Relaxed structures: F-43m CdS(111)A on P63/mmc SrIn2P2(0001)

4 cells of CdS(111)A on 4 of SrIn2P2(0001), with [1-10] along [11-20]; the film is strained by −0.9% and −0.9% in the plane and +0.8% along its normal. The learned potential PET-MAD placed the film on the substrate, for up to three pairs of terminations. DFT then relaxed up to 6 Å on each side of the interface, with the rest of the substrate held and the rest of the film rigid, and the same atoms of each slab alone.

The interface (28 Cd, 24 In, 24 P, 28 S and 12 Sr atoms), relaxed in r2SCAN+rVV10:
116
Lattice="8.2152 0 0 -4.1076 7.1145 0 0 0 64" pbc="T T F"
In 2.053 1.188 7.563
In 6.161 1.188 7.563
In 0 4.745 7.563
In 4.107 4.745 7.563
P 0 2.374 8.776
P 4.108 2.374 8.776
P -2.054 5.932 8.776
P 2.054 5.932 8.776
Sr 0 0.002 10.703
Sr 4.108 0.002 10.703
Sr -2.054 3.559 10.703
Sr 2.054 3.559 10.703
P 2.054 1.186 12.686
P 6.161 1.186 12.686
P 0 4.743 12.686
P 4.108 4.743 12.686
In 0 2.372 13.82
In 4.108 2.372 13.82
In -2.054 5.929 13.82
In 2.054 5.929 13.82
In 0 2.372 16.599
In 4.108 2.372 16.599
In -2.054 5.929 16.599
In 2.054 5.929 16.599
P 2.054 1.186 17.734
P 6.161 1.186 17.734
P 0 4.743 17.734
P 4.108 4.743 17.734
Sr 0 0 19.68
Sr 4.108 0 19.68
Sr -2.054 3.557 19.68
Sr 2.054 3.557 19.68
P 0 2.372 21.626
P 4.108 2.372 21.626
P -2.054 5.929 21.626
P 2.054 5.929 21.626
In 2.054 1.186 22.76
In 6.161 1.186 22.76
In 0 4.743 22.76
In 4.108 4.743 22.76
In 2.054 1.186 25.539
In 6.161 1.186 25.539
In 0 4.743 25.539
In 4.108 4.743 25.539
P 0 2.372 26.674
P 4.108 2.372 26.674
P -2.054 5.929 26.674
P 2.054 5.929 26.674
Sr 4.097 0.011 28.581
Sr 2.1 3.545 28.604
Sr 6.102 3.543 28.604
Sr -0.013 0.055 28.669
P -0.011 4.583 30.345
P 2.077 1.257 30.571
P 6.089 1.257 30.581
P 4.09 4.87 30.907
In -1.831 5.999 31.524
In 1.8 6.002 31.537
In -0.021 2.311 31.861
In 4.087 2.389 31.973
S -0.024 6.281 33.356
Cd -0.05 2.095 34.63
Cd 4.061 2.13 34.697
Cd -1.929 5.73 35.416
Cd 1.82 5.729 35.407
S 1.999 1.056 35.843
S 6.113 1.056 35.846
S 4.051 4.576 35.771
S -0.057 4.244 36.107
Cd 4.04 4.565 38.348
Cd 1.971 1.03 38.383
Cd 6.108 1.03 38.383
Cd -0.069 4.562 38.582
S 1.985 3.385 39.298
S 6.092 3.385 39.298
S -0.069 6.943 39.298
S 4.038 6.943 39.298
Cd 1.985 3.385 41.832
Cd 6.092 3.385 41.832
Cd -0.069 6.943 41.832
Cd 4.039 6.943 41.832
S -0.069 2.2 42.711
S 4.038 2.2 42.711
S -2.123 5.757 42.711
S 1.985 5.757 42.711
Cd -0.069 2.2 45.244
Cd 4.038 2.2 45.244
Cd -2.123 5.757 45.244
Cd 1.985 5.757 45.244
S 1.985 1.014 46.124
S 6.092 1.014 46.124
S -0.069 4.571 46.124
S 4.038 4.571 46.124
Cd 1.985 1.014 48.657
Cd 6.092 1.014 48.657
Cd -0.069 4.571 48.657
Cd 4.039 4.571 48.657
S 1.985 3.385 49.536
S 6.092 3.385 49.536
S -0.069 6.943 49.536
S 4.038 6.943 49.536
Cd 1.982 3.387 52.059
Cd 6.087 3.402 52.072
Cd -0.087 6.934 52.073
Cd 4.051 6.934 52.072
S -0.083 2.194 52.946
S 4.045 2.193 52.95
S -2.126 5.756 52.912
S 1.983 5.771 52.951
Cd 0.303 2.415 55.435
Cd 3.66 2.418 55.442
Cd 1.978 5.331 55.441
Cd -2.125 5.757 55.472
S 1.98 0.96 56.458
S -0.118 4.594 56.455
S 4.078 4.603 56.455

The strained slab of F-43m CdS(111)A alone (28 Cd and 28 S atoms), relaxed in r2SCAN+rVV10:
56
Lattice="8.2152 0 0 -4.1076 7.1145 0 0 0 38.4" pbc="T T F"
S -0.08 6.956 7.624
Cd 4.029 1.982 9.118
Cd -1.934 5.89 9.118
Cd 1.77 5.888 9.115
S 4.026 4.582 9.744
Cd -0.081 2.219 10.136
S 1.992 1.021 10.333
S 6.064 1.017 10.332
S -0.081 4.612 10.337
Cd 4.02 4.571 12.453
Cd 1.974 1.009 12.836
Cd 6.067 1.008 12.835
Cd -0.087 4.58 12.84
S 1.967 3.386 13.616
S 6.074 3.386 13.616
S -0.087 6.943 13.616
S 4.02 6.943 13.616
Cd 1.967 3.386 16.149
Cd 6.074 3.386 16.149
Cd -0.087 6.943 16.149
Cd 4.021 6.943 16.149
S -0.087 2.2 17.029
S 4.02 2.2 17.029
S -2.141 5.757 17.029
S 1.967 5.757 17.029
Cd -0.087 2.2 19.562
Cd 4.021 2.2 19.562
Cd -2.141 5.757 19.562
Cd 1.967 5.757 19.562
S 1.967 1.014 20.441
S 6.074 1.014 20.441
S -0.087 4.572 20.441
S 4.02 4.572 20.441
Cd 1.967 1.014 22.975
Cd 6.074 1.014 22.975
Cd -0.087 4.572 22.975
Cd 4.02 4.572 22.975
S 1.967 3.386 23.854
S 6.074 3.386 23.854
S -0.087 6.943 23.854
S 4.02 6.943 23.854
Cd 1.964 3.388 26.377
Cd 6.069 3.402 26.39
Cd -0.105 6.935 26.39
Cd 4.033 6.935 26.39
S -2.144 5.757 27.23
S -0.101 2.194 27.264
S 4.027 2.194 27.267
S 1.965 5.772 27.269
Cd 0.285 2.415 29.753
Cd 3.642 2.419 29.759
Cd 1.96 5.331 29.759
Cd -2.143 5.758 29.79
S 1.962 0.961 30.776
S -0.136 4.595 30.773
S 4.06 4.603 30.772

The interface (28 Cd, 24 In, 24 P, 28 S and 12 Sr atoms), relaxed in r2SCAN+rVV10:
116
Lattice="8.2152 0 0 -4.1076 7.1145 0 0 0 64" pbc="T T F"
In 2.053 1.188 7.569
In 6.161 1.188 7.569
In 0 4.745 7.569
In 4.107 4.745 7.569
P 0 2.374 8.781
P 4.108 2.374 8.781
P -2.054 5.932 8.781
P 2.054 5.932 8.781
Sr 0 0.002 10.708
Sr 4.108 0.002 10.708
Sr -2.054 3.559 10.708
Sr 2.054 3.559 10.708
P 2.054 1.186 12.691
P 6.161 1.186 12.691
P 0 4.743 12.691
P 4.108 4.743 12.691
In 0 2.372 13.825
In 4.108 2.372 13.825
In -2.054 5.929 13.825
In 2.054 5.929 13.825
In 0 2.372 16.604
In 4.108 2.372 16.604
In -2.054 5.929 16.604
In 2.054 5.929 16.604
P 2.054 1.186 17.739
P 6.161 1.186 17.739
P 0 4.743 17.739
P 4.108 4.743 17.739
Sr 0 0 19.685
Sr 4.108 0 19.685
Sr -2.054 3.557 19.685
Sr 2.054 3.557 19.685
P 0 2.372 21.631
P 4.108 2.372 21.631
P -2.054 5.929 21.631
P 2.054 5.929 21.631
In 2.054 1.186 22.765
In 6.161 1.186 22.765
In 0 4.743 22.765
In 4.108 4.743 22.765
In 2.054 1.186 25.544
In 6.161 1.186 25.544
In 0 4.743 25.544
In 4.108 4.743 25.544
P 0 2.372 26.679
P 4.108 2.372 26.679
P -2.054 5.929 26.679
P 2.054 5.929 26.679
Sr 4.117 0.009 28.58
Sr 2.007 3.575 28.571
Sr 4.103 7.091 28.648
Sr 6.159 3.556 28.69
P 2.067 1.2 30.374
P 4.028 4.646 30.621
P -0.052 4.831 30.57
P 6.23 1.134 30.808
In 4.051 2.251 31.631
In -2.104 6.043 31.735
In 0.14 2.454 31.752
In 2.004 5.819 31.783
Cd 1.62 2.834 34.061
S 3.993 1.5 34.17
Cd -3.267 5.959 34.164
S 2.425 5.231 34.307
Cd 6.336 2.311 34.476
S -1.291 4.642 34.996
S 0.184 1.076 35.188
Cd 2.033 5.138 36.938
Cd 3.974 1.49 36.983
Cd -1.969 4.778 37.366
Cd 0.048 1.322 37.648
S 4.009 3.82 38.001
S 2.191 0.101 38.124
S 6.001 0.295 38.056
S 0.223 3.766 38.156
Cd 2.11 0.216 40.621
Cd 6.218 0.216 40.621
Cd 0.056 3.773 40.621
Cd 4.164 3.773 40.621
S 2.11 2.587 41.5
S 6.218 2.587 41.5
S 0.056 6.145 41.5
S 4.164 6.145 41.5
Cd 2.11 2.587 44.033
Cd 6.218 2.587 44.033
Cd 0.056 6.145 44.033
Cd 4.164 6.145 44.033
S 0.056 1.402 44.913
S 4.164 1.402 44.913
S -1.998 4.959 44.913
S 2.11 4.959 44.913
Cd 0.056 1.402 47.446
Cd 4.164 1.402 47.446
Cd -1.997 4.959 47.446
Cd 2.11 4.959 47.446
S 2.11 0.216 48.325
S 6.218 0.216 48.325
S 0.056 3.773 48.325
S 4.164 3.773 48.325
Cd 2.11 0.216 50.859
Cd 6.218 0.216 50.859
Cd 0.056 3.773 50.859
Cd 4.164 3.773 50.859
S 6.219 2.587 51.355
S 2.11 2.589 51.822
S 0.058 6.144 51.821
S 4.162 6.144 51.82
Cd 6.228 2.556 53.724
Cd 2.113 2.708 54.429
Cd 0.164 6.074 54.428
Cd 4.058 6.076 54.428
S -0.062 1.467 55.149
S 4.289 1.463 55.144
S -1.998 4.804 55.13
S 2.111 4.954 55.463
Cd 6.212 2.589 56.438

The strained slab of F-43m CdS(111)A alone (28 Cd and 28 S atoms), relaxed in r2SCAN+rVV10:
56
Lattice="8.2152 0 0 -4.1076 7.1145 0 0 0 35.84" pbc="T T F"
Cd 2.265 2.667 6.977
Cd 6.077 2.669 6.978
Cd 4.163 5.963 6.979
S 4.171 1.155 7.069
S 0.062 1.394 7.118
S -1.787 5.075 7.081
S 1.902 5.071 7.081
Cd 4.166 1.347 9.598
Cd -1.973 4.959 9.609
Cd 2.083 4.957 9.61
Cd 0.058 1.385 9.684
S 2.111 0.201 10.531
S 6.22 0.199 10.532
S 0.054 3.757 10.533
S 4.162 3.752 10.488
Cd 2.107 0.189 13.046
Cd 6.215 0.189 13.046
Cd 0.054 3.746 13.046
Cd 4.161 3.746 13.046
S 2.107 2.561 13.926
S 6.215 2.561 13.926
S 0.053 6.118 13.926
S 4.161 6.118 13.926
Cd 2.107 2.561 16.459
Cd 6.215 2.561 16.459
Cd 0.054 6.118 16.459
Cd 4.161 6.118 16.459
S 0.054 1.375 17.338
S 4.161 1.375 17.338
S -2 4.932 17.338
S 2.107 4.932 17.338
Cd 0.054 1.375 19.872
Cd 4.161 1.375 19.872
Cd -2 4.932 19.872
Cd 2.107 4.932 19.872
S 2.107 0.189 20.751
S 6.215 0.189 20.751
S 0.054 3.746 20.751
S 4.161 3.746 20.751
Cd 2.107 0.189 23.284
Cd 6.215 0.189 23.284
Cd 0.054 3.746 23.284
Cd 4.161 3.746 23.284
S 6.216 2.56 23.78
S 2.107 2.562 24.247
S 0.055 6.118 24.246
S 4.159 6.118 24.246
Cd 6.226 2.529 26.15
Cd 2.11 2.682 26.855
Cd 0.161 6.047 26.853
Cd 4.055 6.05 26.854
S -0.065 1.44 27.575
S 4.286 1.437 27.569
S -2.001 4.778 27.556
S 2.109 4.927 27.889
Cd 6.209 2.562 28.863
